Relaxed structures from a DFT study of W substituting for Si at the (112)[1-10] symmetric tilt grain boundary in C11b MoSi2

They can include metastable forms and reference structures, such as a clean host or a free molecule. Learned potentials proposed many of the starting structures, and made any amorphous part.

A bicrystal and its third vector (Mo56Si111W), relaxed in r2SCAN:
168
Lattice="9.056 0 0 4.528 9.0347 0 0 0 28.2229" pbc="T T T"
Mo 1.131 0.515 0
Mo 5.659 0.515 0
Mo 5.659 5.033 0
Mo 10.187 5.032 0
Si 3.395 4.013 1.13
Si 7.922 4.013 1.13
Si 7.922 8.531 1.13
Si 12.451 8.531 1.13
Si 5.658 2.733 1.343
Si 10.186 2.733 1.343
Si 5.658 7.251 1.343
Si 10.186 7.251 1.343
Mo 3.394 1.691 2.201
Mo 7.922 1.691 2.201
Mo 3.394 6.208 2.2
Mo 7.922 6.208 2.2
Si 1.13 0.558 2.748
Si 5.658 0.558 2.745
Si 5.658 5.076 2.747
Si 10.186 5.075 2.745
Si 3.395 3.954 3.555
Si 7.922 3.954 3.555
Si 7.922 8.472 3.556
Si 12.451 8.472 3.556
Mo 5.658 2.819 4.089
Mo 10.186 2.818 4.09
Mo 5.658 7.336 4.091
Mo 10.186 7.337 4.09
Si 3.394 1.7 4.742
Si 7.923 1.7 4.742
Si 3.394 6.217 4.741
Si 7.923 6.217 4.741
Si 5.658 0.549 5.41
Si 1.13 0.552 5.423
Si 5.658 5.067 5.413
Si 10.186 5.067 5.41
Mo 3.394 3.952 6.087
Mo 7.923 3.952 6.087
Mo 7.922 8.47 6.088
Mo 12.451 8.47 6.088
Si 5.658 2.831 6.701
Si 10.186 2.832 6.701
Si 5.658 7.349 6.698
Si 10.186 7.349 6.702
Si 3.395 1.68 7.393
Si 7.921 1.68 7.393
Si 3.394 6.204 7.396
Si 7.922 6.204 7.396
Mo 1.13 0.564 8.03
Mo 5.658 0.564 8.012
Mo 5.658 5.078 8.01
Mo 10.186 5.08 8.012
Si 3.398 3.968 8.686
Si 7.917 3.968 8.686
Si 7.916 8.488 8.697
Si 12.455 8.488 8.697
Si 10.186 2.79 9.316
Si 5.658 7.342 9.319
Si 5.658 2.815 9.358
Si 10.186 7.331 9.35
Mo 3.386 1.698 10.013
Mo 7.929 1.698 10.013
Mo 3.394 6.22 10.003
Mo 7.921 6.22 10.003
Si 5.657 0.549 10.539
Si 10.185 5.085 10.538
Si 5.658 5.092 10.563
Si 1.13 0.57 10.698
Si 3.4 3.961 11.342
Si 7.914 3.961 11.342
Si 7.907 8.474 11.353
Si 12.463 8.474 11.353
Mo 5.657 2.813 11.882
Mo 10.185 2.867 11.898
Mo 5.657 7.272 11.875
Mo 10.185 7.338 11.896
Si 3.368 1.729 12.701
Si 7.946 1.729 12.701
Si 3.362 6.272 12.754
Si 7.953 6.272 12.754
Si 5.657 0.507 12.954
Si 5.658 4.99 12.974
Si 10.185 5.04 12.974
W 1.129 1.511 14.111
Mo 3.348 4.003 14.111
Mo 7.967 4.003 14.111
Si 5.657 8.137 14.112
Mo 8.049 8.488 14.111
Mo 12.321 8.489 14.111
Si 5.657 4.99 15.249
Si 10.186 5.04 15.248
Si 5.657 0.507 15.268
Si 3.368 1.729 15.521
Si 7.947 1.729 15.521
Si 3.362 6.272 15.468
Si 7.953 6.272 15.468
Mo 5.658 2.812 16.34
Mo 10.186 2.867 16.324
Mo 5.658 7.272 16.348
Mo 10.186 7.338 16.326
Si 3.401 3.961 16.88
Si 7.915 3.961 16.88
Si 7.908 8.474 16.869
Si 12.464 8.474 16.869
Si 1.13 0.57 17.524
Si 5.658 0.549 17.683
Si 5.658 5.092 17.66
Si 10.186 5.085 17.684
Mo 3.386 1.698 18.209
Mo 7.93 1.698 18.209
Mo 3.394 6.22 18.219
Mo 7.921 6.22 18.22
Si 5.658 2.815 18.865
Si 10.186 2.79 18.906
Si 5.658 7.342 18.904
Si 10.186 7.33 18.872
Si 3.399 3.968 19.536
Si 7.917 3.968 19.536
Si 7.917 8.488 19.525
Si 12.455 8.488 19.525
Mo 1.13 0.564 20.193
Mo 5.658 0.564 20.211
Mo 5.658 5.078 20.213
Mo 10.186 5.08 20.21
Si 3.395 1.68 20.829
Si 7.921 1.68 20.829
Si 3.394 6.204 20.826
Si 7.922 6.204 20.826
Si 5.658 2.831 21.522
Si 10.186 2.832 21.521
Si 5.658 7.349 21.525
Si 10.186 7.349 21.52
Mo 3.394 3.952 22.135
Mo 7.923 3.952 22.135
Mo 7.922 8.47 22.134
Mo 12.451 8.47 22.134
Si 5.658 0.549 22.812
Si 1.13 0.552 22.799
Si 5.658 5.067 22.81
Si 10.186 5.067 22.812
Si 3.394 1.7 23.48
Si 7.923 1.7 23.48
Si 3.394 6.217 23.481
Si 7.923 6.217 23.481
Mo 5.658 2.819 24.133
Mo 10.186 2.818 24.132
Mo 5.658 7.337 24.131
Mo 10.186 7.336 24.133
Si 3.395 3.954 24.667
Si 7.922 3.954 24.667
Si 7.922 8.472 24.666
Si 12.451 8.472 24.666
Si 1.131 0.558 25.474
Si 5.659 0.558 25.477
Si 5.659 5.076 25.476
Si 10.187 5.074 25.477
Mo 3.395 1.691 26.022
Mo 7.923 1.691 26.022
Mo 3.395 6.208 26.022
Mo 7.923 6.208 26.022
Si 5.658 2.733 26.879
Si 10.186 2.733 26.879
Si 5.658 7.251 26.88
Si 10.186 7.251 26.88
Si 3.395 4.013 27.093
Si 7.922 4.013 27.093
Si 7.922 8.531 27.093
Si 12.451 8.531 27.093
